Relaxed structures from a DFT study of one Mo atom on free-standing monolayer InSe with one Se vacancy in the upper face

They can include metastable forms and reference structures, such as a clean host or a free molecule. Learned potentials proposed many of the starting structures, and made any amorphous part.

A slab (In32MoSe31), relaxed in r2SCAN+rVV10:
64
Lattice="16.0297 0 0 -8.0149 13.8821 0 0 0 19" pbc="T T F"
Se -2.016 3.568 6.716
Se -5.934 10.353 6.715
Se 7.976 13.861 6.749
Se 11.964 0 6.795
Se -4 6.946 6.828
Se 5.982 10.363 6.795
Se 7.954 0.008 6.93
Se 5.947 3.434 6.919
Se 9.968 3.459 6.884
Se 3.983 6.886 6.93
Se 7.979 6.904 6.884
Se 0.013 6.957 6.858
Se -1.985 10.416 6.858
Se 2.012 10.418 6.875
Se 3.899 0.005 6.983
Se 1.953 3.377 6.983
In 14.003 1.228 7.937
In 8.064 11.514 7.937
In 10.003 1.139 8.138
In -0.043 4.64 8.134
In 12.017 4.626 8.078
In -2.001 8.101 8.125
In 5.987 8.095 8.138
In 10.014 8.096 8.078
In -4.019 11.527 8.134
In 4.035 11.586 8.093
In 5.927 1.133 8.223
In 3.944 4.568 8.222
In 7.954 4.593 8.171
In 1.995 8.106 8.161
In 0.001 11.558 8.161
In 1.847 1.068 8.354
In 14.179 1.472 10.71
In 8.365 11.546 10.709
In 10.02 1.182 10.936
In -0.018 4.676 10.929
In 11.982 4.664 10.862
In 10.03 8.046 10.862
In -1.985 8.11 10.917
In 2.027 8.129 10.944
In 6.033 8.089 10.935
In -3.977 11.53 10.929
In 0.037 11.575 10.944
In 4.066 11.602 10.88
In 5.86 1.116 11.009
In 3.896 4.519 11.009
In 7.929 4.579 10.959
In 1.307 0.757 11.152
Se 8.005 0.013 12.204
Se 12.203 0.045 12.186
Se 1.844 3.298 12.169
Se 10.008 3.489 12.193
Se -2.07 3.599 12.208
Se -4.005 6.944 12.17
Se 4.013 6.928 12.204
Se 8.025 6.924 12.193
Se 0.023 6.981 12.217
Se -5.934 10.291 12.208
Se -1.959 10.413 12.217
Se 2.085 10.46 12.205
Se 6.141 10.546 12.185
Se -4.239 13.832 12.169
Se 5.944 3.433 12.285
Mo 6.819 13.192 12.263

A slab (In32MoSe31, net moment 2 μB), relaxed in r2SCAN+rVV10:
64
Lattice="16.0297 0 0 -8.0149 13.8821 0 0 0 19" pbc="T T F"
Se -2.019 3.688 6.546
Se 3.806 13.785 6.54
Se -7.991 13.869 6.686
Se 7.948 0.003 6.901
Se 2.004 3.426 6.933
Se 5.998 3.472 6.901
Se 10.006 3.477 6.891
Se 4.014 6.938 6.909
Se 0.001 6.962 6.874
Se 8.007 6.952 6.901
Se 11.986 6.995 6.902
Se -2.03 10.425 6.862
Se 1.985 10.399 6.876
Se 6.049 10.436 6.931
Se 3.938 0.015 6.967
Se 9.972 10.462 6.964
In 13.881 1.236 7.438
In 10.029 1.117 8.079
In -0.039 4.615 8.082
In 12.061 4.637 8.079
In -2.005 8.124 8.147
In -0.026 11.556 8.147
In 3.997 11.61 8.082
In 5.959 1.168 8.196
In 3.996 4.622 8.187
In 7.997 4.638 8.17
In 2.004 8.096 8.166
In 6.011 8.113 8.186
In 9.984 8.136 8.196
In -4.01 11.569 8.2
In 1.879 1.115 8.261
In 7.991 11.695 8.259
In 13.976 1.168 10.151
In 10.094 1.14 10.89
In 0.008 4.572 10.885
In 12.074 4.568 10.888
In -1.983 8.099 10.931
In 2.024 8.086 10.948
In 0.006 11.549 10.931
In 4.057 11.593 10.887
In 5.979 1.158 10.976
In 4.003 4.59 10.974
In 8.007 4.634 10.956
In 6.043 8.125 10.973
In 10.003 8.128 10.977
In -3.986 11.554 10.983
In 1.673 0.921 11.102
In 8.05 11.985 11.097
Se 12.261 0.058 12.108
Se 14.1 3.228 12.096
Se 3.951 -0.001 12.22
Se 8.07 0.004 12.17
Se 1.964 3.391 12.18
Se 10.057 3.448 12.161
Se 0.007 6.887 12.18
Se 4.023 6.935 12.228
Se 12.047 6.889 12.17
Se 2.053 10.433 12.178
Se 6.061 10.491 12.178
Se 9.985 10.466 12.216
Se 6.023 3.467 12.26
Se 8.024 6.935 12.259
Se -1.971 10.391 12.251
Mo 15.089 0.551 12.46

A slab (In32MoSe31, net moment 2 μB), relaxed in r2SCAN+rVV10:
64
Lattice="16.0297 0 0 -8.0149 13.8821 0 0 0 19" pbc="T T F"
Se -3.919 13.822 6.714
Se 3.916 13.822 6.715
Se -0.001 0.021 6.753
Se 2.03 3.499 6.794
Se 13.996 3.499 6.796
Se -0.001 13.851 6.827
Se 6.024 3.498 6.885
Se 10.002 3.498 6.885
Se -0.002 6.909 6.876
Se 4.042 6.968 6.931
Se 8.013 6.993 6.919
Se 11.984 6.968 6.931
Se -1.999 10.371 6.858
Se 1.995 10.371 6.858
Se 6.067 10.481 6.985
Se 9.959 10.481 6.984
In 2.076 1.121 7.937
In 13.952 1.12 7.938
In 6.01 1.139 8.077
In 10.017 1.14 8.077
In -0.001 4.572 8.094
In 3.996 4.628 8.138
In 12.03 4.628 8.138
In -0.002 11.542 8.124
In -3.978 11.578 8.134
In 3.974 11.578 8.134
In 8.013 4.676 8.172
In -1.995 8.08 8.161
In 1.992 8.08 8.161
In 6.03 8.16 8.223
In 9.996 8.16 8.223
In 8.014 11.726 8.359
In 2.194 0.844 10.708
In 13.832 0.842 10.709
In 6.06 1.151 10.861
In 9.967 1.151 10.861
In -0.002 4.536 10.881
In 4.025 4.591 10.935
In 12.001 4.591 10.936
In -1.991 8.041 10.944
In 1.987 8.04 10.944
In -3.96 11.538 10.929
In -0.002 11.525 10.916
In 3.956 11.538 10.929
In 8.013 4.704 10.96
In 6.049 8.226 11.01
In 9.977 8.226 11.01
In 8.013 12.345 11.158
Se 1.95 3.266 12.186
Se 14.076 3.265 12.184
Se 6.029 3.447 12.193
Se 9.997 3.448 12.193
Se -0.002 6.824 12.204
Se 4.02 6.92 12.204
Se 12.006 6.92 12.205
Se -1.983 10.351 12.217
Se 1.979 10.35 12.217
Se -6.082 10.612 12.172
Se 6.078 10.612 12.172
Se -3.868 13.854 12.206
Se -0.002 13.857 12.168
Se 3.864 13.854 12.207
Mo -0.001 1.355 12.269
Se 8.013 6.994 12.286

A slab (In32MoSe31, net moment 2 μB), relaxed in r2SCAN+rVV10:
64
Lattice="16.0297 0 0 -8.0149 13.8821 0 0 0 19" pbc="T T F"
Se -2.011 3.571 6.715
Se -5.929 10.357 6.715
Se 11.969 0.003 6.795
Se -3.996 6.949 6.827
Se 5.986 10.366 6.795
Se 7.982 13.865 6.755
Se 7.959 0.01 6.931
Se 5.952 3.438 6.919
Se 9.973 3.462 6.884
Se 3.987 6.889 6.93
Se 7.984 6.907 6.884
Se 0.017 6.96 6.858
Se -1.98 10.419 6.858
Se 2.016 10.42 6.875
Se 3.905 0.008 6.985
Se 1.958 3.379 6.985
In 14.006 1.232 7.938
In 8.068 11.515 7.938
In 10.008 1.142 8.138
In -0.039 4.643 8.134
In 12.022 4.629 8.077
In -1.996 8.104 8.125
In 5.992 8.098 8.138
In 10.019 8.099 8.077
In -4.015 11.529 8.134
In 4.04 11.588 8.093
In 5.933 1.137 8.223
In 3.95 4.572 8.223
In 7.959 4.596 8.172
In 1.999 8.109 8.161
In 0.006 11.561 8.161
In 1.853 1.071 8.358
In 14.186 1.472 10.71
In 8.366 11.551 10.71
In 10.026 1.185 10.936
In -0.015 4.678 10.929
In 11.987 4.667 10.861
In 10.034 8.049 10.861
In -1.981 8.112 10.917
In 2.031 8.131 10.944
In 6.038 8.092 10.936
In -3.972 11.532 10.929
In 0.042 11.577 10.944
In 4.069 11.605 10.88
In 5.866 1.12 11.01
In 3.901 4.522 11.01
In 7.934 4.582 10.96
In 1.314 0.76 11.158
Se 8.01 0.016 12.204
Se 12.208 0.048 12.186
Se 1.849 3.303 12.17
Se 10.013 3.492 12.193
Se -2.066 3.6 12.207
Se -4.001 6.946 12.169
Se 4.018 6.931 12.204
Se 8.03 6.928 12.193
Se 0.027 6.984 12.217
Se -5.931 10.295 12.207
Se -1.954 10.415 12.217
Se 2.089 10.462 12.205
Se 6.144 10.551 12.186
Se -4.232 13.834 12.17
Se 5.95 3.437 12.285
Mo 6.823 13.195 12.267

A slab (In32MoSe31, net moment 2 μB), relaxed in r2SCAN+rVV10:
64
Lattice="16.0297 0 0 -8.0149 13.8821 0 0 0 19" pbc="T T F"
Mo 6.027 12.825 6.092
Se 2.002 3.532 7.37
Se -2.009 10.406 7.445
Se 10.01 10.382 7.425
Se -7.958 13.833 7.426
Se -3.963 13.868 7.363
Se 14.054 3.411 7.507
Se 6.026 3.47 7.454
Se 10.044 3.457 7.471
Se -0.012 6.942 7.461
Se 8.023 6.932 7.457
Se 12.021 6.9 7.5
Se 3.994 6.961 7.452
Se 2.008 10.422 7.484
Se 5.993 10.469 7.513
Se 0.016 13.876 7.468
Se 4.066 13.853 7.628
In 5.999 1.143 8.716
In 2.131 1.238 8.706
In 4 4.628 8.7
In 8.03 4.617 8.737
In 6.014 8.049 8.742
In -2.009 8.101 8.742
In 1.98 8.095 8.748
In 10.024 8.099 8.75
In -4.026 11.577 8.689
In -0.022 11.558 8.747
In 9.962 1.187 8.801
In 0.023 4.628 8.751
In 12.056 4.585 8.782
In 14.163 1.16 8.915
In 3.954 11.503 8.902
In 8.086 11.541 8.858
In 1.654 1.218 11.532
In 5.927 1.156 11.508
In -0.005 4.632 11.548
In 3.996 4.62 11.488
In 8.047 4.604 11.525
In -2.048 8.124 11.525
In 1.959 8.103 11.54
In 6.003 8.094 11.538
In 9.973 8.154 11.54
In -4.125 11.622 11.476
In -0.065 11.568 11.534
In 10.097 1.127 11.595
In 12.095 4.533 11.572
In 14.616 0.815 11.673
In 3.964 11.535 11.688
In 7.777 11.856 11.678
Se 3.81 0.069 12.699
Se 7.978 0.012 12.773
Se 12.18 0.015 12.786
Se 14.118 3.305 12.778
Se 2.018 3.526 12.822
Se 6.006 3.473 12.766
Se 10.039 3.454 12.834
Se 3.979 6.932 12.773
Se 8.006 6.922 12.797
Se 11.993 6.923 12.769
Se -0.054 6.96 12.806
Se -2.119 10.458 12.769
Se 9.877 10.527 12.755
Se 5.953 10.335 12.908
Se 1.899 10.396 12.86

A slab (In32MoSe31), relaxed in r2SCAN+rVV10:
64
Lattice="16.0297 0 0 -8.0149 13.8821 0 0 0 19" pbc="T T F"
Se 0.105 1.302 6.256
Mo 0.011 3.837 6.455
Se 2.449 3.583 6.872
Se 6.018 10.355 7.142
Se 4.025 13.747 7.103
Se -3.975 13.819 7.095
Se 13.721 3.433 7.152
Se 6.069 3.494 7.212
Se 10.047 3.48 7.211
Se -0.033 6.642 7.184
Se 11.922 7.039 7.245
Se -2.022 10.327 7.178
Se 1.923 10.271 7.163
Se 9.86 10.532 7.214
Se 0.044 13.867 7.166
Se 8.018 6.94 7.283
Se 4.077 7.011 7.256
In 14.341 0.743 8.184
In 1.981 1.258 8.216
In 7.826 11.991 8.317
In 6.008 1.123 8.399
In 10.117 1.115 8.415
In 3.978 11.438 8.378
In -4.06 11.538 8.409
In -0.026 11.537 8.416
In 8.057 4.609 8.523
In 4.125 4.725 8.521
In 11.931 4.759 8.549
In -2.003 8.019 8.456
In 1.959 7.974 8.46
In 9.926 8.256 8.537
In 6.069 8.174 8.564
In -0.034 4.543 8.993
In 14.472 1.096 11.03
In 7.991 11.033 11.016
In 1.456 0.998 11.092
In 5.927 1.106 11.182
In 10.143 1.102 11.202
In -4.099 11.525 11.191
In 4.084 11.49 11.169
In -0.007 11.559 11.193
In 3.96 4.532 11.295
In 8.025 4.558 11.302
In 12.035 4.58 11.325
In -1.989 8.095 11.271
In 1.966 8.076 11.271
In 10.013 8.09 11.334
In 6 8.058 11.353
In -0.017 4.697 11.739
Se 3.732 0.033 12.264
Se 4.312 13.87 12.282
Se 8.031 0.001 12.425
Se 2.003 3.285 12.534
Se 5.99 3.389 12.525
Se 3.955 6.872 12.535
Se -2.038 10.443 12.47
Se 2.018 10.428 12.463
Se 13.988 3.304 12.567
Se 10.04 3.381 12.554
Se -3.983 6.921 12.555
Se 8.02 6.871 12.589
Se 5.974 10.368 12.646
Se 10.015 10.402 12.634
Se -0.016 7.091 12.744

A slab (In32MoSe31), relaxed in r2SCAN+rVV10:
64
Lattice="16.0297 0 0 -8.0149 13.8821 0 0 0 19" pbc="T T F"
Se 6.926 13.13 6.253
Mo 4.691 11.936 6.456
Se 6.135 9.957 6.866
Se -1.892 3.517 7.101
Se 2.044 3.484 7.146
Se -5.95 10.409 7.096
Se 7.867 0.029 7.249
Se 3.814 0.069 7.213
Se 11.889 0.266 7.157
Se 10.016 3.428 7.212
Se -3.984 6.901 7.17
Se 8.014 6.867 7.211
Se 0.071 7.073 7.166
Se -1.951 10.46 7.179
Se 2.233 10.578 7.189
Se 6.003 3.458 7.286
Se 3.97 6.838 7.255
In 14.53 1.085 8.18
In 7.905 11.533 8.216
In 1.531 1.098 8.314
In 12.096 4.553 8.419
In 0.085 4.708 8.38
In -2.001 8.126 8.418
In 10.034 8.11 8.399
In -4.017 11.622 8.409
In 5.816 1.148 8.54
In 8.044 4.59 8.523
In 5.976 7.939 8.519
In 2.078 8.189 8.463
In 0.056 11.598 8.459
In 9.846 1.16 8.555
In 3.96 4.533 8.564
In 4.038 11.651 8.994
In 14.282 0.797 11.025
In 2.438 1.432 11.017
In 7.873 12.127 11.094
In 12.122 4.537 11.206
In 0.095 4.592 11.171
In -2.011 8.099 11.195
In 10.01 8.188 11.181
In -4.027 11.659 11.192
In 6 1.157 11.337
In 10.051 1.161 11.331
In 8.069 4.646 11.302
In 1.993 8.134 11.274
In 6.057 8.18 11.292
In -0.003 11.549 11.275
In 4.025 4.65 11.353
In 3.924 11.545 11.74
Se -1.851 3.204 12.287
Se 9.841 10.623 12.263
Se 12.017 6.918 12.426
Se -0.017 6.912 12.465
Se 4.031 7.013 12.536
Se 8.062 6.995 12.523
Se -2.061 10.416 12.473
Se 6.161 10.501 12.526
Se 12.136 0.112 12.571
Se 2.012 3.514 12.646
Se 6.063 3.494 12.589
Se 10.094 3.49 12.558
Se -4.016 13.88 12.637
Se 0.013 13.862 12.56
Se 1.856 10.343 12.747

A slab (In32MoSe31, net moment 2 μB), relaxed in r2SCAN+rVV10:
64
Lattice="16.0297 0 0 -8.0149 13.8821 0 0 0 19" pbc="T T F"
Mo 6.125 12.716 6.107
Se 0.024 0.075 7.435
Se 2.018 3.529 7.352
Se 14.004 3.468 7.438
Se -0.01 6.941 7.447
Se -3.949 13.855 7.365
Se 0.016 13.863 7.45
Se 6.026 3.488 7.453
Se 10.021 3.486 7.46
Se 4.012 6.967 7.466
Se 8.019 6.975 7.474
Se 11.989 6.956 7.508
Se -2.009 10.402 7.461
Se 2.014 10.411 7.485
Se 9.985 10.463 7.509
Se 4.045 13.841 7.523
Se 6.021 10.488 7.631
In 6.014 1.153 8.697
In 9.978 1.188 8.745
In 2.173 1.254 8.718
In 0.007 4.609 8.693
In 3.995 4.631 8.711
In 8.02 4.651 8.739
In -2.003 8.095 8.746
In 1.984 8.086 8.748
In -3.994 11.594 8.746
In -0.013 11.552 8.747
In 12.032 4.628 8.759
In 6.011 8.044 8.8
In 10.002 8.149 8.787
In 14.06 1.219 8.857
In 3.924 11.554 8.903
In 8.096 11.689 8.92
In 1.874 0.867 11.536
In 5.999 1.157 11.485
In 10.019 1.154 11.54
In -0.004 4.509 11.481
In 3.971 4.564 11.503
In 12.059 4.556 11.55
In 8.022 4.667 11.527
In 1.967 8.044 11.536
In -2.007 8.055 11.528
In -0.025 11.532 11.538
In -4.018 11.577 11.543
In 6.019 8.172 11.594
In 9.97 8.214 11.577
In 14.181 0.804 11.665
In 3.951 11.538 11.688
In 7.963 12.231 11.683
Se 1.977 3.298 12.716
Se 14.073 3.278 12.755
Se 6.016 3.47 12.762
Se 10.007 3.471 12.804
Se -0.023 6.827 12.774
Se 3.995 6.905 12.776
Se 11.991 6.927 12.772
Se 8.011 6.967 12.836
Se -2.028 10.367 12.802
Se 6.079 10.515 12.807
Se 9.906 10.593 12.772
Se -3.961 13.88 12.815
Se -0.019 13.867 12.77
Se 1.927 10.332 12.862
Se 3.934 13.871 12.893

A slab (In32MoSe31, net moment 2 μB), relaxed in r2SCAN+rVV10:
64
Lattice="16.0297 0 0 -8.0149 13.8821 0 0 0 19" pbc="T T F"
Se 8.014 13.859 6.556
Se 2.084 3.53 6.693
Se 13.942 3.53 6.693
Se 8.013 6.948 7.019
Se 4.019 6.961 7.038
Se 12.008 6.96 7.039
Se -5.958 10.394 6.984
Se -1.982 10.421 7.031
Se 1.979 10.422 7.032
Se 5.955 10.395 6.984
Se 8.013 0.004 7.088
Se 6.027 3.478 7.055
Se 10 3.478 7.056
Se 3.877 0.083 7.232
Se 12.149 0.084 7.232
Se -0.001 6.776 7.268
In 8.014 11.707 7.978
In 1.652 1.337 8.225
In 14.375 1.337 8.224
In -0.002 4.194 8.201
In 3.921 4.588 8.217
In 12.106 4.588 8.218
In 5.988 1.178 8.331
In 10.039 1.177 8.332
In 8.013 4.652 8.329
In -2.014 8.096 8.301
In 2.011 8.097 8.301
In 6.023 8.11 8.301
In 10.004 8.109 8.301
In -3.999 11.58 8.294
In -0.002 11.567 8.343
In 3.997 11.58 8.295
Mo -0.002 2.17 10.382
In 8.015 11.773 10.8
In 3.936 4.58 11.025
In 12.091 4.579 11.027
In 6.05 1.201 11.107
In 9.975 1.201 11.107
In 8.013 4.674 11.115
In -2.065 8.148 11.071
In 2.062 8.148 11.071
In 6.046 8.141 11.085
In 9.98 8.141 11.085
In -3.954 11.501 11.073
In 3.951 11.502 11.074
In -0.002 11.565 11.141
In -0.002 4.771 11.168
In 1.977 0.758 11.307
In 14.043 0.763 11.305
Se 1.958 3.375 12.332
Se 14.069 3.377 12.337
Se 4.033 6.928 12.32
Se 11.994 6.928 12.32
Se -0.001 7.025 12.338
Se 6.119 10.557 12.251
Se 9.908 10.556 12.251
Se 8.012 0.006 12.422
Se 5.979 3.516 12.36
Se 10.047 3.515 12.36
Se 8.013 6.987 12.409
Se -1.999 10.397 12.444
Se 1.996 10.398 12.444
Se -3.913 13.797 12.427
Se 3.909 13.798 12.429

A slab (In32MoSe31, net moment 2 μB), relaxed in r2SCAN+rVV10:
64
Lattice="16.0297 0 0 -8.0149 13.8821 0 0 0 19" pbc="T T F"
Se 2.057 3.469 5.972
Se -3.539 13.504 6.936
Se -1.801 10.171 7.115
Se 0.301 13.78 7.08
Se 9.954 10.323 7.18
Se 0.128 0.183 7.339
Se 5.831 3.47 7.331
Se 7.977 6.872 7.282
Se 2.1 10.294 7.317
Se 4.113 13.819 7.266
Se 10.12 3.456 7.392
Se 0.01 6.864 7.432
Se 6.089 10.386 7.386
Se -1.647 3.319 7.523
Se 3.897 6.724 7.467
Se -3.961 6.874 7.45
Mo 1.06 2.679 7.82
In 6.318 1.064 8.257
In -3.865 11.238 8.275
In 2.825 0.799 8.449
In 7.946 4.56 8.545
In 0.066 11.51 8.452
In 10.16 1.084 8.562
In 3.466 4.26 8.611
In 5.954 7.993 8.579
In 9.957 8.057 8.571
In 4.052 11.538 8.59
In 12.175 4.551 8.705
In 2.001 8.049 8.7
In -1.94 8.059 8.688
In 8.12 11.626 8.652
In 14.04 0.994 8.776
In 0.048 4.869 9.114
In 1.212 2.17 10.705
In 6.062 1.235 11.012
In -4.141 11.474 11.017
Se 3.453 0.27 11.092
In 7.966 4.626 11.337
In -0.066 11.613 11.251
In 10.041 1.128 11.356
In 3.905 4.683 11.377
In 5.971 8.131 11.363
In 9.909 8.182 11.369
In 3.964 11.596 11.373
In 12.069 4.529 11.494
In -2.051 8.231 11.477
In 1.926 8.15 11.501
In 7.877 12.06 11.456
In 14.34 0.817 11.576
In -0.191 4.972 11.884
Se 7.888 0.036 12.516
Se 5.938 3.378 12.527
Se -6.104 10.62 12.519
Se 9.954 3.443 12.631
Se 7.963 6.936 12.644
Se 11.951 6.97 12.608
Se 1.91 10.526 12.64
Se 6.019 10.476 12.585
Se -2.166 10.652 12.559
Se 3.979 6.995 12.705
Se 4.018 13.879 12.688
Se 14.017 3.284 12.803
Se 1.884 3.581 12.811
Se -0.108 7.309 13.028

A slab (In32MoSe31), relaxed in r2SCAN+rVV10:
64
Lattice="16.0297 0 0 -8.0149 13.8821 0 0 0 19" pbc="T T F"
Se 2.48 3.748 6.175
Se 15.911 0.083 7.01
Mo 0.544 2.664 6.958
Se 13.987 3.34 7.199
Se 6.126 3.441 7.336
Se 8.056 6.969 7.322
Se 1.972 10.393 7.34
Se 3.974 0.006 7.403
Se 10.107 3.486 7.39
Se -3.974 6.941 7.439
Se -0.016 6.884 7.405
Se 4.035 7.049 7.352
Se -2 10.401 7.394
Se -6.001 10.461 7.399
Se 6.068 10.495 7.37
Se 3.946 13.834 7.354
Se -0.011 13.87 7.377
In 3.91 4.562 8.281
In 6.004 1.145 8.643
In 13.999 1.069 8.601
In 10.006 1.157 8.64
In 8.076 4.665 8.616
In 1.972 8.097 8.637
In 6.074 8.154 8.609
In 3.981 11.525 8.623
In 8.057 11.739 8.635
In 1.973 1.185 8.689
In 12.115 4.622 8.693
In -1.955 8.101 8.697
In 10.019 8.13 8.654
In -3.979 11.585 8.676
In 0.005 11.56 8.66
In 0.089 4.596 8.772
In 3.872 4.518 11.146
In 14.324 0.928 11.421
In 5.966 1.133 11.426
In 10.051 1.148 11.423
In 8.022 4.661 11.395
In 1.946 8.094 11.422
In 6.049 8.134 11.386
In 9.972 8.16 11.442
In 3.978 11.531 11.406
In 1.803 0.955 11.484
In 12.078 4.538 11.491
In -0.073 4.662 11.538
In -1.987 8.101 11.482
In -4.015 11.591 11.456
In -0.014 11.555 11.453
In 7.929 12.015 11.469
Se 5.921 3.52 12.528
Se 4 6.835 12.487
Se 1.969 3.363 12.627
Se 6.047 10.478 12.645
Se 9.889 10.559 12.626
Se 4.11 13.868 12.626
Se 8.014 0.01 12.696
Se 14.06 3.266 12.736
Se 9.999 3.459 12.701
Se 11.998 6.925 12.677
Se 8.002 6.954 12.719
Se -2.027 10.422 12.749
Se 1.996 10.396 12.728
Se 3.946 0.004 12.761
Se -0.005 6.971 12.825

A slab (In32MoSe31), relaxed in r2SCAN+rVV10:
64
Lattice="16.0297 0 0 -8.0149 13.8821 0 0 0 19" pbc="T T F"
Se 16.027 0 6.674
Se -2.032 3.536 6.893
Se 2.026 3.537 6.892
Se -5.97 10.357 6.893
Se 5.964 10.357 6.893
Se -3.941 13.872 6.892
Se 3.936 13.872 6.893
Se 8.012 0.005 6.981
Se 6.013 3.474 6.977
Se 10.012 3.473 6.978
Se -0.003 6.932 6.979
Se 4.009 6.939 6.981
Se 8.012 6.937 6.978
Se 12.015 6.939 6.981
Se -2.016 10.417 6.979
Se 2.01 10.417 6.979
In 2.033 1.177 8.034
In 13.992 1.176 8.036
In 8.012 11.531 8.036
In 6.011 1.159 8.25
In -0.003 4.595 8.235
In 4.007 4.629 8.25
In -2.004 8.101 8.244
In 1.997 8.101 8.244
In -4.039 11.586 8.235
In -0.003 11.565 8.244
In 4.034 11.586 8.235
In 10.014 1.159 8.25
In 8.012 4.628 8.255
In 12.017 4.629 8.25
In 6.009 8.095 8.25
In 10.015 8.095 8.25
Mo 16.028 0 9.491
In 5.986 1.164 11.038
In 10.042 1.164 11.038
In -0.001 4.583 11.029
In 4 4.603 11.038
In 8.014 4.628 11.04
In 12.028 4.603 11.038
In -2.002 8.1 11.026
In 2 8.101 11.026
In 6.028 8.116 11.038
In 10 8.116 11.039
In -4.048 11.592 11.029
In 0 11.566 11.026
In 4.047 11.592 11.029
In 1.808 1.046 11.174
In 14.22 1.046 11.175
In 8.015 11.793 11.176
Se 3.979 0.014 12.324
Se 8.014 0.007 12.287
Se 12.049 0.013 12.325
Se 2.001 3.441 12.324
Se 14.028 3.441 12.325
Se 6.012 3.471 12.318
Se 10.017 3.471 12.318
Se 0 6.921 12.286
Se 4.013 6.938 12.287
Se 8.014 6.94 12.318
Se 12.016 6.938 12.287
Se -2.022 10.423 12.286
Se 2.021 10.423 12.286
Se 6.035 10.429 12.326
Se 9.994 10.429 12.325

A slab (In32MoSe31, net moment 2 μB), relaxed in r2SCAN+rVV10:
64
Lattice="16.0297 0 0 -8.0149 13.8821 0 0 0 19" pbc="T T F"
Se 0.011 0.129 6.146
Se 3.724 13.763 6.062
Se -1.956 3.496 6.205
Se 0.007 6.958 6.24
Se 3.987 0.009 6.289
Se 7.949 0.013 6.306
Se 2.058 3.487 6.254
Se 6.007 3.491 6.321
Se 9.978 3.49 6.254
Se -4.023 6.966 6.274
Se 8.002 6.98 6.31
Se -2.015 10.413 6.281
Se 1.982 10.38 6.277
Se -6.024 10.456 6.281
Se 6.012 10.466 6.285
Se 4.029 6.965 6.355
Mo 13.822 1.067 6.806
In 9.97 1.183 7.538
In 0.049 4.635 7.495
In 12.028 4.613 7.478
In -1.993 8.094 7.537
In -0.008 11.562 7.549
In 3.977 11.577 7.543
In 8.003 11.709 7.533
In 1.979 1.192 7.583
In 5.959 1.169 7.584
In 4.006 4.638 7.603
In 8.006 4.665 7.575
In 1.979 8.095 7.576
In 10.014 8.149 7.561
In 6.025 8.173 7.596
In -4.01 11.582 7.568
In 14.099 0.862 9.588
In 9.98 1.201 10.325
In 0.057 4.567 10.271
In 11.968 4.614 10.265
In -1.976 8.059 10.326
In 0.015 11.55 10.338
In 4.017 11.561 10.33
In 8.122 12.096 10.327
In 1.754 0.834 10.383
In 5.963 1.162 10.367
In 3.964 4.566 10.395
In 7.977 4.675 10.366
In 1.993 8.074 10.362
In 6.054 8.218 10.386
In 10.006 8.169 10.351
In -3.977 11.551 10.357
Se 14.039 3.188 11.218
Se 12.099 0.065 11.456
Se 1.929 3.269 11.585
Se 10 3.497 11.619
Se -0.001 6.851 11.616
Se 12.026 6.914 11.579
Se 4.031 6.951 11.607
Se 8.021 6.99 11.648
Se -1.972 10.367 11.619
Se 2.026 10.402 11.628
Se -6.061 10.511 11.577
Se 6.151 10.635 11.552
Se -4.042 13.861 11.633
Se -0.005 13.877 11.606
Se 6.005 3.473 11.66
In 14.635 0.813 12.938

A slab (In32MoSe31), relaxed in r2SCAN+rVV10:
64
Lattice="16.0297 0 0 -8.0149 13.8821 0 0 0 19" pbc="T T F"
Se -3.919 13.826 6.715
Se 3.916 13.826 6.715
Se 0 0.021 6.756
Se 2.03 3.502 6.793
Se 13.996 3.502 6.795
Se -0.001 13.855 6.828
Se 6.024 3.501 6.884
Se 10.002 3.502 6.884
Se -0.002 6.913 6.875
Se 4.041 6.971 6.93
Se 8.013 6.996 6.919
Se 11.985 6.972 6.93
Se -1.999 10.375 6.859
Se 1.995 10.375 6.858
Se 6.066 10.483 6.985
Se 9.96 10.483 6.985
In 2.077 1.125 7.938
In 13.952 1.123 7.937
In 6.01 1.143 8.077
In 10.017 1.144 8.078
In -0.001 4.577 8.093
In 3.996 4.631 8.137
In 12.03 4.631 8.139
In -0.002 11.547 8.126
In -3.978 11.582 8.135
In 3.974 11.582 8.134
In 8.013 4.678 8.171
In -1.995 8.084 8.161
In 1.991 8.084 8.161
In 6.029 8.162 8.222
In 9.997 8.163 8.223
In 8.013 11.726 8.36
In 13.833 0.848 10.709
In 2.193 0.85 10.709
In 6.061 1.156 10.861
In 9.966 1.156 10.862
In -0.001 4.542 10.88
In 4.024 4.593 10.935
In 12.001 4.595 10.936
In -1.992 8.045 10.944
In 1.988 8.045 10.944
In -3.96 11.545 10.93
In -0.002 11.529 10.917
In 3.955 11.543 10.93
In 8.013 4.707 10.959
In 6.049 8.229 11.009
In 9.977 8.23 11.01
In 8.011 12.354 11.159
Se 1.95 3.274 12.188
Se 14.076 3.272 12.183
Se 6.03 3.452 12.193
Se 9.997 3.452 12.194
Se -0.002 6.829 12.204
Se 4.02 6.924 12.203
Se 12.005 6.925 12.205
Se -1.984 10.355 12.218
Se 1.979 10.354 12.217
Se -6.083 10.618 12.17
Se 6.078 10.617 12.168
Se -3.868 13.86 12.206
Se -0.001 13.861 12.169
Se 3.864 13.859 12.206
Mo -0.001 1.361 12.27
Se 8.013 6.998 12.285
